Relaxed structures from a DFT study of a regular Zn-O bond near the interface of amorphous HfO2 on amorphous InGaZnO4

They can include metastable forms and reference structures, such as a clean host or a free molecule. Learned potentials proposed many of the starting structures, and made any amorphous part.

A reaction's end (Ga20H2Hf40In20O161Zn20), relaxed in r2SCAN:
263
Lattice="11 0 0 0 11 0 0 0 26.3517" pbc="T T T"
O 7.867 1.054 0.069
O 6.048 8.405 0.112
In 1.73 9.32 0.231
O 5.194 0.085 0.468
O 4.38 5.71 0.454
Ga 0.871 4.351 0.72
O 3.436 8.269 0.684
In 9.531 2.168 0.889
O 10.385 5.608 0.897
Zn 5.252 2.021 0.996
O 0.211 7.974 1.127
O 7.623 9.775 1.546
Zn 6.984 7.502 1.584
O 7.185 5.429 1.683
In 4.852 9.564 1.821
In 1.889 1.048 1.901
In 9.7 9.578 1.853
O 0.756 10.298 1.851
O 0.768 2.852 1.987
O 1.845 5.374 1.994
Zn 7.279 0.599 2.075
O 3.67 2.153 2.188
Ga 8.996 5.509 2.231
In 3.637 6.606 2.218
O 8.788 7.452 2.303
O 6.628 2.418 2.376
Ga 0.648 6.776 2.475
O 9.274 0.843 2.628
O 9.226 3.66 2.632
O 5.369 7.742 2.783
O 3.215 10.45 2.829
Zn 2.946 3.776 2.87
Zn 6.187 4.21 2.86
O 1.983 7.827 3.145
O 5.847 10.856 3.394
O 4.517 4.864 3.46
O 10.461 5.929 3.645
Ga 1.632 9.623 3.566
Zn 4.242 0.949 3.705
In 0.105 3.847 3.788
Zn 8.158 2.455 3.861
O 10.331 9.286 3.922
O 1.236 0.621 4.089
O 7.675 5.956 4.53
In 9.119 7.598 4.501
In 10.199 0.367 4.575
O 1.999 3.973 4.569
In 5.801 7.15 4.739
Ga 6.842 10.358 4.823
O 3.686 6.799 4.925
O 7.287 8.63 4.987
O 10.147 2.611 5.143
O 6.786 3.224 5.075
O 8.17 0.654 5.204
O 3.752 1.736 5.392
O 2.087 9.435 5.431
In 3.656 4.778 5.529
Ga 7.268 4.782 5.893
In 2.038 0.62 6.078
Zn 5.441 2.136 6.077
Ga 3.002 7.987 6.098
O 5.983 0.065 6.318
O 5.645 5.582 6.313
O 9.907 7.508 6.456
O 10.975 10.739 6.475
O 4.752 8.441 6.714
Zn 0.394 8.792 6.705
Ga 10.596 3.01 6.887
Ga 7.744 0.935 7.06
O 0.098 4.729 7.248
O 1.808 7.399 7.346
O 8.348 4.827 7.388
O 0.984 1.923 7.549
Ga 9.776 6.028 7.488
Ga 4.902 10.111 7.459
O 3.296 4.511 7.553
O 6.462 2.18 7.746
Zn 5.582 6.945 7.708
O 3.189 10.745 7.704
O 9.18 2.124 7.753
Zn 1.716 5.58 8.026
O 8.487 10.524 7.972
In 10.402 0.348 8.432
O 7.224 7.222 8.659
O 0.641 9.487 8.759
In 7.805 3.395 8.957
O 5.803 10.334 9.033
Zn 1.964 2.368 9.095
Ga 4.201 4.542 9.242
O 10.378 6.493 9.218
In 7.677 9.132 9.212
Ga 2.371 10.049 9.229
O 4.544 6.458 9.271
Zn 5.467 1.436 9.401
O 3.88 2.708 9.514
Ga 10.986 8.168 9.885
O 6.109 4.46 9.974
O 2.403 5.415 10.031
O 3.597 8.921 10.016
O 2 0.538 10.177
O 10.001 0.785 10.391
O 7.105 1.934 10.393
O 9.101 3.885 10.543
In 6.364 6.555 10.527
Ga 3.17 7.124 10.491
O 9.377 8.779 10.453
Ga 9.664 5.619 10.697
O 1.285 2.863 10.88
Ga 5.012 9.813 10.861
O 1.406 7.817 11.004
O 4.783 0.626 11.081
O 6.554 8.759 11.056
Zn 0.539 0.477 11.496
In 8.258 0.652 11.547
In 3.218 1.897 11.505
Ga 1.702 4.498 11.59
O 8.208 6.322 11.557
Zn 6.843 3.355 11.762
O 0.014 5.272 11.897
O 4.565 6.805 11.909
O 3.477 3.997 12.064
H 5.755 0.714 12.345
In 8.642 8.298 12.446
In 9.984 3.244 12.463
O 4.413 9.608 12.827
O 1.05 10.07 12.767
O 8.95 10.261 12.838
O 8.126 2.264 12.95
Ga 4.448 5.239 12.902
Ga 1.131 8.253 12.882
O 6.405 0.305 12.978
O 10.94 1.541 13.12
O 6.169 4.516 13.149
H 5.077 10.285 13.133
O 10.472 7.528 13.339
O 2.854 1.226 13.417
O 2.091 6.699 13.445
Zn 5.474 8.075 13.46
O 1.174 3.95 13.592
Zn 7.77 5.735 13.718
O 7.228 7.563 13.743
Zn 10.447 10.695 13.931
O 9.437 4.649 13.992
Zn 2.839 10.353 14.038
Hf 0.244 5.761 14.159
Hf 1.446 2.174 14.485
Hf 7.276 1.075 14.712
O 4.258 5.525 14.727
O 1.813 8.762 14.874
O 5.576 2.312 15.173
O 4.738 8.206 15.291
Hf 2.998 7.149 15.353
O 8.836 10.992 15.369
O 0.604 0.3 15.488
Hf 5.658 4.28 15.467
O 7.336 5.25 15.678
O 8.357 2.485 15.776
O 2.843 2.658 15.915
O 0.059 2.797 15.929
O 1.647 5.669 15.855
O 10.208 6.079 15.918
O 6.009 10.883 15.854
O 3.226 10.754 16.005
Hf 9.178 4.322 16.211
Hf 9.915 1.183 16.544
Hf 4.436 1.241 16.562
Hf 1.292 9.762 16.748
Hf 5.823 9.05 16.787
O 7.509 8.085 16.936
O 2.406 7.857 17.221
O 10.796 8.287 17.186
O 5.372 4.356 17.391
Hf 1.729 3.372 17.528
Hf 0.586 6.441 17.475
O 10.861 4.37 17.654
O 10.447 10.649 17.814
O 5.071 7.428 17.921
O 8.294 4.672 17.981
O 5.799 1.501 18.071
Hf 6.727 6.136 18.196
Hf 9.024 8.788 18.16
O 9.303 2.017 18.304
O 3.43 2.294 18.312
O 2.244 10.307 18.375
O 5.073 9.945 18.535
O 2.093 5.161 18.585
O 7.939 10.437 18.579
O 0.987 2.028 18.736
Hf 3.524 8.526 19.042
Hf 5.188 3.234 19.175
O 8.101 7.224 19.224
Hf 9.807 3.811 19.314
O 10.573 6.147 19.337
Hf 9.649 0.465 19.642
Hf 2.53 0.869 19.726
O 5.826 5.326 19.747
O 1.645 7.798 19.731
Hf 6.289 0.277 19.758
O 9.966 8.959 19.993
O 6.819 2.525 20.177
O 4.536 1.29 20.409
Hf 1.372 5.79 20.403
O 0.485 0.197 20.636
O 8.613 4.808 20.555
O 2.972 9.947 20.645
O 4.252 7.615 20.681
O 9.655 2.242 20.773
O 4.141 3.848 20.811
O 0.397 4.065 20.753
O 8.095 0.196 20.937
Hf 9.249 6.715 20.93
Hf 0.77 9.149 21.071
O 2.249 2.022 21.426
O 5.97 9.938 21.458
Hf 4.669 5.735 21.611
Hf 7.529 3.55 21.745
O 0.148 7.039 21.779
Hf 0.351 2.263 21.884
O 7.887 7.842 21.873
O 2.543 5.946 22.01
Hf 4.113 2.348 22.338
O 6.509 5.211 22.31
Hf 4.167 9.235 22.27
Hf 7.882 9.795 22.398
O 2.069 8.701 22.628
O 10.063 9.559 22.585
O 4.013 0.233 22.857
O 6.155 2.431 22.889
O 8.955 5.665 22.884
O 5.081 7.397 23.111
O 4.147 4.3 23.229
O 8.711 2.908 23.265
O 0.59 0.829 23.462
O 0.4 3.414 23.535
Hf 1.522 6.973 23.47
Hf 7.244 6.735 23.576
O 8.508 0.135 24.019
O 7.255 8.775 24.129
O 3.259 2.131 24.316
Hf 9.687 4.43 24.356
Hf 10.387 10.429 24.383
O 3.949 9.272 24.529
O 6.114 0.31 24.566
Hf 7.309 1.994 24.579
O 0.088 6.028 24.621
O 2.941 6.343 24.724
Hf 4.118 0.249 24.878
O 5.884 5.844 24.896
O 0.599 8.636 24.895
Hf 1.195 2.072 25.008
Hf 3.999 4.35 25.193
O 8.474 6.356 25.288
Hf 4.571 7.419 25.325
O 8.241 3.601 25.625
O 5.572 3.068 25.738
Hf 7.256 10.03 25.798
O 10.789 0.815 25.934
O 10.741 3.352 25.932
Hf 10.145 7.283 25.88
O 9.293 9.265 25.92
O 2.257 3.694 26.022
O 2.375 0.39 26.119
Zn 6.856 4.832 26.235

A reaction's end (Ga20H2Hf40In20O161Zn20), relaxed in r2SCAN:
263
Lattice="11 0 0 0 11 0 0 0 26.3517" pbc="T T T"
O 7.903 1.045 0.059
O 6.068 8.398 0.092
In 1.738 9.323 0.233
O 5.204 0.082 0.47
O 4.374 5.718 0.454
Ga 0.857 4.347 0.727
O 3.443 8.273 0.685
In 9.553 2.15 0.921
O 10.364 5.592 0.864
Zn 5.249 2.02 1.016
O 0.22 7.961 1.122
O 7.626 9.77 1.534
Zn 6.986 7.497 1.583
O 7.18 5.422 1.695
In 4.848 9.565 1.827
O 0.754 10.289 1.843
In 1.885 1.038 1.924
In 9.7 9.571 1.855
O 0.751 2.838 1.986
O 1.836 5.372 1.987
Zn 7.285 0.592 2.069
O 3.665 2.138 2.193
Ga 8.995 5.5 2.22
In 3.64 6.595 2.238
O 8.794 7.449 2.286
O 6.654 2.411 2.359
Ga 0.653 6.774 2.479
O 9.285 0.81 2.623
O 9.223 3.649 2.641
O 5.372 7.741 2.776
O 3.207 10.436 2.841
Zn 2.938 3.766 2.856
Zn 6.21 4.192 2.908
O 1.988 7.823 3.135
O 4.513 4.841 3.435
O 5.842 10.856 3.371
O 10.456 5.921 3.628
Ga 1.614 9.61 3.572
Zn 4.235 0.933 3.721
In 0.095 3.839 3.8
Zn 8.154 2.441 3.883
O 10.345 9.268 3.915
O 1.227 0.606 4.087
O 1.991 3.971 4.549
O 7.675 5.954 4.53
In 9.12 7.586 4.499
In 10.188 0.353 4.581
In 5.797 7.161 4.739
Ga 6.836 10.36 4.805
O 3.675 6.769 4.893
O 6.749 3.236 5.043
O 7.296 8.636 4.956
O 10.141 2.593 5.148
O 8.157 0.665 5.186
O 3.728 1.741 5.384
O 2.048 9.396 5.433
In 3.667 4.746 5.507
Ga 7.258 4.775 5.891
In 2.016 0.613 6.081
Zn 5.409 2.138 6.101
Ga 2.99 7.951 6.078
O 5.952 0.077 6.268
O 5.633 5.574 6.283
O 9.913 7.48 6.449
O 10.956 10.735 6.466
O 4.752 8.442 6.636
Zn 0.392 8.774 6.688
Ga 10.589 2.98 6.901
Ga 7.716 0.925 7.054
O 0.085 4.705 7.224
O 1.819 7.336 7.337
O 8.326 4.807 7.39
Ga 4.88 10.107 7.418
O 3.292 4.355 7.509
Ga 9.761 5.999 7.484
O 0.976 1.898 7.569
O 6.454 2.172 7.739
Zn 5.583 6.959 7.663
O 3.158 10.716 7.669
O 9.165 2.112 7.758
O 8.465 10.503 7.935
Zn 1.741 5.493 7.974
In 10.367 0.317 8.434
O 7.188 7.236 8.652
O 0.622 9.467 8.716
In 7.778 3.362 8.966
O 5.778 10.363 8.963
Zn 2.02 2.273 9.1
O 4.488 6.371 9.108
Ga 4.223 4.47 9.186
O 10.306 6.445 9.226
In 7.573 9.17 9.207
Ga 2.37 9.994 9.206
Zn 5.468 1.282 9.466
O 3.935 2.631 9.545
Ga 10.917 8.143 9.808
O 3.611 8.848 9.921
O 6.104 4.447 9.966
O 2.382 5.302 9.971
O 2.048 0.473 10.185
O 9.963 0.816 10.381
O 7.07 1.907 10.417
Ga 3.148 7.042 10.354
O 9.324 8.78 10.385
In 6.309 6.566 10.501
O 9.006 3.878 10.62
Ga 9.622 5.604 10.737
O 1.335 2.759 10.903
O 1.372 7.757 10.876
O 6.505 8.757 11.046
Ga 4.835 9.642 11.137
O 4.814 0.494 11.226
Zn 0.536 0.588 11.457
In 3.301 1.87 11.529
In 8.214 0.622 11.563
Ga 1.7 4.426 11.555
O 8.164 6.332 11.588
Zn 6.793 3.387 11.745
O 4.496 6.687 11.68
O 0.015 5.207 11.885
O 3.451 3.977 12.152
In 8.613 8.324 12.393
In 9.872 3.253 12.536
H 5.724 0.322 12.592
Ga 1.12 8.234 12.701
O 1.019 10.057 12.678
O 4.129 9.263 12.827
O 9.07 10.255 12.763
Ga 4.427 5.321 12.867
O 8.009 2.228 12.986
O 10.902 1.577 13.149
O 6.491 10.993 13.134
O 6.148 4.563 13.157
O 10.476 7.525 13.251
O 2.811 1.229 13.426
O 2.084 6.788 13.428
O 1.173 3.982 13.648
Zn 7.709 5.859 13.715
Zn 2.786 10.318 13.732
O 7.218 7.715 13.78
Zn 5.696 8.793 13.814
Zn 10.492 10.687 13.916
O 9.406 4.71 13.996
Hf 0.285 5.806 14.131
Hf 1.431 2.201 14.485
Hf 7.251 1.096 14.734
O 4.326 5.714 14.697
O 1.826 8.881 14.925
O 5.576 2.389 15.201
O 8.8 0.003 15.347
Hf 3.055 7.309 15.309
Hf 5.655 4.381 15.432
O 0.587 0.309 15.513
O 4.742 8.524 15.57
O 7.354 5.286 15.677
O 8.383 2.51 15.779
O 1.72 5.796 15.811
H 3.865 9.989 15.829
O 10.268 6.08 15.911
O 2.827 2.615 15.958
O 0.06 2.808 15.958
O 3.299 10.789 15.963
O 5.994 10.967 15.963
Hf 9.2 4.354 16.184
Hf 9.883 1.198 16.524
Hf 4.52 1.354 16.631
Hf 1.217 9.742 16.755
O 7.585 7.879 16.959
Hf 6.065 9.186 17.093
O 2.444 7.891 17.241
O 10.809 8.269 17.188
O 5.377 4.425 17.376
Hf 0.651 6.436 17.45
Hf 1.73 3.342 17.563
O 10.887 4.38 17.678
O 10.328 10.621 17.781
O 8.321 4.663 17.972
O 5.879 1.621 18.099
O 5.197 7.573 18.084
Hf 6.789 6.156 18.173
Hf 9.036 8.714 18.183
O 9.285 1.957 18.326
O 3.461 2.331 18.355
O 7.584 10.143 18.375
O 2.183 10.352 18.359
O 2.114 5.164 18.583
O 4.924 10.127 18.585
O 0.972 1.993 18.753
Hf 3.528 8.573 19.053
Hf 5.233 3.328 19.212
Hf 9.807 3.749 19.297
O 10.597 6.22 19.338
O 8.14 7.204 19.302
Hf 9.829 0.434 19.67
O 5.838 5.358 19.747
Hf 6.298 0.341 19.768
Hf 2.582 0.865 19.751
O 1.669 7.824 19.751
O 10.004 9.146 19.952
O 6.838 2.576 20.244
O 4.574 1.323 20.444
Hf 1.377 5.809 20.389
O 8.631 4.759 20.529
O 0.593 0.221 20.686
O 0.388 4.094 20.741
O 4.258 7.663 20.712
O 2.984 9.97 20.656
O 8.152 0.12 20.76
O 9.734 2.198 20.786
O 4.151 3.889 20.827
Hf 9.268 6.628 20.965
Hf 0.807 9.159 21.099
O 2.287 2.07 21.421
O 6.011 9.985 21.476
Hf 4.667 5.777 21.611
Hf 7.545 3.612 21.814
O 0.148 7.066 21.786
Hf 0.399 2.305 21.913
O 7.968 7.84 21.896
O 2.542 5.963 22.004
O 6.502 5.262 22.31
Hf 4.196 9.257 22.292
Hf 4.136 2.381 22.358
Hf 7.928 9.801 22.357
O 2.101 8.709 22.643
O 10.112 9.595 22.563
O 4.026 0.257 22.867
O 6.173 2.469 22.926
O 8.927 5.586 22.868
O 5.1 7.422 23.128
O 4.154 4.327 23.239
O 8.749 2.894 23.284
O 0.616 0.852 23.471
Hf 1.53 6.981 23.477
O 0.432 3.445 23.559
Hf 7.243 6.76 23.595
O 8.526 0.15 23.972
O 7.274 8.809 24.094
O 3.277 2.155 24.33
Hf 9.693 4.429 24.391
Hf 10.398 10.447 24.383
O 3.969 9.289 24.538
O 6.129 0.329 24.577
Hf 7.338 1.995 24.593
O 0.082 6.041 24.606
O 2.941 6.349 24.725
Hf 4.133 0.265 24.891
O 5.892 5.854 24.908
O 0.608 8.645 24.891
Hf 1.211 2.069 25.03
Hf 3.993 4.353 25.203
O 8.486 6.382 25.258
Hf 4.571 7.422 25.342
O 8.227 3.622 25.627
O 5.564 3.081 25.766
Hf 7.26 10.029 25.79
O 10.806 0.8 25.937
O 10.734 3.327 25.94
Hf 10.151 7.296 25.875
O 9.299 9.274 25.902
O 2.249 3.704 26.031
O 2.387 0.4 26.124
Zn 6.81 4.805 26.265

A reaction's end (Ga20H2Hf40In20O161Zn20), relaxed in r2SCAN:
263
Lattice="11 0 0 0 11 0 0 0 26.3517" pbc="T T T"
O 7.871 1.054 0.067
O 6.048 8.408 0.114
In 1.728 9.322 0.23
O 4.376 5.715 0.449
O 5.188 0.091 0.467
Ga 0.875 4.349 0.717
O 3.434 8.27 0.679
In 9.533 2.17 0.886
O 10.388 5.611 0.893
Zn 5.241 2.027 0.995
O 0.209 7.974 1.122
O 7.627 9.781 1.542
Zn 6.977 7.503 1.59
O 7.182 5.432 1.683
In 4.843 9.567 1.817
O 0.744 10.302 1.847
In 1.882 1.049 1.897
In 9.696 9.568 1.854
O 0.758 2.85 1.983
O 1.843 5.37 1.995
Zn 7.271 0.604 2.068
O 3.66 2.155 2.187
Ga 8.995 5.516 2.225
In 3.636 6.605 2.219
O 8.783 7.456 2.306
O 6.62 2.424 2.369
Ga 0.645 6.774 2.47
O 9.259 0.865 2.643
O 9.223 3.669 2.628
O 5.362 7.748 2.788
O 3.201 10.451 2.825
Zn 2.942 3.774 2.882
Zn 6.186 4.215 2.871
O 1.978 7.829 3.135
O 5.842 10.859 3.389
O 4.51 4.863 3.462
O 10.457 5.933 3.644
Ga 1.616 9.622 3.563
Zn 4.232 0.945 3.7
Zn 8.154 2.459 3.849
In 0.097 3.848 3.783
O 10.327 9.29 3.921
O 1.221 0.629 4.086
O 7.661 5.971 4.535
In 9.117 7.598 4.51
In 10.189 0.373 4.58
O 1.986 3.98 4.578
In 5.788 7.168 4.752
Ga 6.835 10.365 4.824
O 3.669 6.796 4.919
O 7.286 8.639 4.986
O 6.785 3.24 5.058
O 8.166 0.656 5.219
O 10.15 2.636 5.166
O 3.74 1.741 5.383
O 2.072 9.438 5.42
In 3.646 4.782 5.537
Ga 7.258 4.794 5.894
Zn 5.437 2.143 6.049
In 2.024 0.625 6.069
Ga 2.984 7.99 6.085
O 5.965 0.071 6.311
O 5.63 5.583 6.317
O 9.893 7.51 6.471
O 10.963 10.732 6.478
O 4.744 8.436 6.689
Zn 0.377 8.786 6.741
Ga 10.59 3.047 6.911
Ga 7.731 0.946 7.068
O 0.055 4.756 7.376
O 8.323 4.857 7.401
O 1.804 7.414 7.354
Ga 4.873 10.106 7.443
O 0.974 1.932 7.551
O 3.266 4.502 7.56
Ga 9.736 6.077 7.565
O 6.448 2.203 7.718
Zn 5.553 6.946 7.72
O 3.15 10.726 7.686
O 9.168 2.147 7.755
O 8.461 10.564 8.04
Zn 1.714 5.601 8.052
In 10.4 0.369 8.417
O 7.201 7.238 8.67
O 0.583 9.492 8.796
In 7.78 3.417 8.941
O 5.75 10.338 9.018
Zn 1.972 2.337 9.099
Ga 4.186 4.529 9.242
In 7.593 9.157 9.242
Ga 2.342 10.012 9.212
O 4.51 6.434 9.262
O 10.265 6.611 9.304
Zn 5.466 1.391 9.356
O 3.887 2.687 9.507
O 6.092 4.455 9.988
Ga 10.909 8.272 10.028
O 3.573 8.877 9.965
O 2.376 5.391 10.069
O 2.043 0.495 10.198
O 7.103 1.912 10.338
O 10.085 0.911 10.367
In 6.331 6.563 10.54
Ga 3.127 7.107 10.519
O 8.985 3.926 10.611
O 9.298 8.965 10.566
Ga 9.612 5.65 10.758
O 1.301 2.81 10.892
Ga 4.899 9.759 10.969
O 4.832 0.616 11.078
O 1.379 7.845 11.059
O 6.486 8.751 11.064
In 8.347 0.663 11.394
Zn 0.603 0.55 11.535
In 3.249 1.874 11.5
Ga 1.683 4.446 11.623
O 8.173 6.4 11.599
Zn 6.845 3.366 11.727
O 10.98 5.222 11.902
O 4.532 6.747 11.886
O 3.469 3.936 12.107
H 5.553 0.763 12.265
In 9.919 3.231 12.489
In 8.604 8.392 12.529
O 0.389 9.941 12.591
O 4.333 9.496 12.776
O 8.03 2.185 12.9
Ga 4.46 5.204 12.89
Ga 1.055 8.287 12.949
O 8.378 10.437 13.008
O 5.881 0.533 13.227
O 10.834 1.528 13.167
O 6.182 4.513 13.152
O 2.68 1.034 13.307
H 5.377 10.682 13.322
O 2.017 6.677 13.447
O 10.395 7.468 13.371
Zn 5.474 8.139 13.444
O 1.153 3.899 13.579
Zn 7.758 5.769 13.726
O 7.205 7.596 13.807
Zn 10.244 10.703 13.924
O 9.393 4.618 14.001
Zn 3.173 10.3 14.129
Hf 0.222 5.716 14.151
Hf 1.448 2.102 14.476
Hf 7.388 0.995 14.664
O 4.243 5.517 14.71
O 1.854 8.838 14.741
O 5.681 2.321 15.239
Hf 2.984 7.134 15.285
O 4.716 8.203 15.298
O 8.948 10.911 15.421
O 0.671 0.318 15.513
Hf 5.66 4.279 15.464
O 8.446 2.407 15.734
O 7.346 5.229 15.688
O 1.648 5.651 15.842
O 6.112 10.855 15.848
O 2.883 2.614 15.859
O 0.112 2.805 15.93
O 10.203 6.038 15.923
O 3.348 10.723 16.038
Hf 9.179 4.288 16.216
Hf 9.999 1.177 16.572
Hf 4.526 1.25 16.572
Hf 1.308 9.752 16.723
Hf 5.822 9.041 16.777
O 7.505 8.067 16.941
O 2.4 7.864 17.146
O 10.805 8.278 17.142
O 5.379 4.368 17.394
Hf 1.759 3.364 17.48
Hf 0.594 6.426 17.458
O 10.877 4.35 17.659
O 10.481 10.625 17.833
O 5.073 7.422 17.931
O 8.297 4.641 17.983
O 5.855 1.504 18.086
Hf 9.038 8.779 18.143
Hf 6.735 6.132 18.184
O 9.33 2.002 18.308
O 3.472 2.298 18.28
O 2.255 10.29 18.354
O 5.09 9.947 18.529
O 2.107 5.157 18.561
O 7.962 10.423 18.586
O 1.028 1.998 18.671
Hf 3.538 8.519 19.024
Hf 5.213 3.242 19.177
O 8.121 7.212 19.212
Hf 9.821 3.801 19.316
O 10.589 6.141 19.327
Hf 9.661 0.445 19.647
Hf 2.553 0.863 19.696
O 5.842 5.329 19.748
O 1.661 7.788 19.697
Hf 6.306 0.271 19.761
O 9.98 8.941 19.983
O 6.837 2.535 20.19
O 4.553 1.29 20.397
Hf 1.386 5.777 20.381
O 0.505 0.188 20.621
O 8.633 4.805 20.556
O 2.984 9.943 20.625
O 0.423 4.048 20.734
O 4.259 7.619 20.673
O 9.682 2.226 20.771
O 4.15 3.849 20.803
O 8.104 0.192 20.942
Hf 9.261 6.717 20.919
Hf 0.79 9.14 21.047
O 2.264 2.011 21.399
O 5.979 9.933 21.456
Hf 4.675 5.739 21.604
Hf 7.538 3.564 21.754
O 0.162 7.035 21.762
Hf 0.373 2.251 21.878
O 7.898 7.838 21.871
O 2.55 5.946 21.994
Hf 4.122 2.346 22.329
O 6.51 5.215 22.311
Hf 4.175 9.233 22.261
Hf 7.891 9.791 22.399
O 2.076 8.699 22.613
O 10.068 9.56 22.576
O 4.021 0.232 22.848
O 6.159 2.433 22.891
O 8.957 5.656 22.88
O 5.085 7.397 23.104
O 4.149 4.299 23.223
O 8.716 2.903 23.267
O 0.604 0.823 23.457
O 0.407 3.409 23.527
Hf 1.528 6.971 23.456
Hf 7.25 6.734 23.574
O 8.512 0.13 24.019
O 7.256 8.772 24.127
O 3.26 2.128 24.306
Hf 9.692 4.427 24.353
Hf 10.394 10.427 24.375
O 3.952 9.272 24.522
O 6.117 0.309 24.566
Hf 7.311 1.993 24.578
O 0.094 6.028 24.609
O 2.946 6.343 24.713
Hf 4.12 0.247 24.871
O 5.888 5.847 24.896
O 0.605 8.637 24.887
Hf 1.199 2.071 25.004
Hf 4.001 4.353 25.187
O 8.481 6.354 25.283
Hf 4.573 7.421 25.323
O 8.243 3.601 25.624
O 5.571 3.072 25.735
Hf 7.262 10.029 25.795
O 10.789 0.818 25.926
O 10.745 3.353 25.927
Hf 10.151 7.282 25.87
O 9.297 9.262 25.913
O 2.261 3.692 26.018
O 2.375 0.389 26.114
Zn 6.854 4.828 26.236
